Relaxed surfaces of HfErN2 (R-3m)

Miller indices refer to the conventional cell with roughly a = 3.3 Å, c = 16.3 Å. A slab's termination, or an adsorbate's site, needn't be the most stable one. Unless it was free, the lattice is the bulk crystal's, which may come from another functional.

A (10-14) slab (6 Er, 6 Hf and 12 N atoms), relaxed in r2SCAN:
24
Lattice="3.276 0 0 0 6.6024 0 0 0 27.0278" pbc="T T F"
Er 1.638 1.66 7.722
N 0 3.437 7.68
N 0 6.516 7.745
Hf 1.638 4.969 7.858
N 1.638 5.028 9.949
Hf 0 0.028 10.046
N 1.638 1.568 10.035
Er 0 3.271 10.059
N 0 0.057 12.312
Hf 1.638 1.622 12.343
Er 1.638 4.927 12.347
N 0 3.191 12.435
N 1.638 1.686 14.592
Hf 0 3.254 14.685
N 1.638 4.819 14.716
Er 0 6.552 14.681
Er 1.638 1.605 16.969
N 0 3.308 16.993
Hf 1.638 4.848 16.982
N 0 6.451 17.079
Hf 0 6.51 19.17
N 1.638 1.439 19.348
Er 0 3.216 19.306
N 1.638 4.963 19.282

A (10-14) slab with Er2 beyond the crystal's formula (12 Er, 10 Hf and 20 N atoms), relaxed in r2SCAN:
42
Lattice="3.276 0 0 0 13.2049 0 0 0 27.0278" pbc="T T F"
Er 1.638 8.018 7.604
Er 1.638 1.718 7.716
N 0 3.356 7.748
N 0 6.412 7.768
Hf 1.638 4.894 7.923
Er 0 9.951 9.922
N 1.638 4.995 10.001
Hf 0 6.629 10.034
N 1.638 8.154 9.995
N 1.638 11.666 10.047
N 1.638 1.552 10.091
Er 0 3.216 10.109
Hf 0 13.151 10.086
N 0 0.061 12.283
N 0 6.66 12.295
Hf 1.638 8.23 12.278
N 0 9.787 12.321
Hf 1.638 1.622 12.358
Er 1.638 4.917 12.367
Er 1.638 11.504 12.366
N 0 3.18 12.481
N 1.638 8.298 14.547
N 1.638 1.692 14.707
Hf 0 3.249 14.75
N 1.638 4.819 14.732
Er 0 6.562 14.661
Hf 0 9.856 14.67
N 1.638 11.418 14.744
Er 0 13.179 14.661
Er 1.638 8.263 16.918
N 0 9.927 16.937
Hf 1.638 11.533 16.941
N 0 3.325 17.033
Hf 1.638 4.85 16.994
N 0 6.484 17.027
N 0 13.018 16.981
Er 1.638 1.527 17.105
Hf 0 6.585 19.104
N 1.638 5.066 19.259
N 1.638 8.122 19.28
Er 0 9.76 19.311
Er 0 3.461 19.424
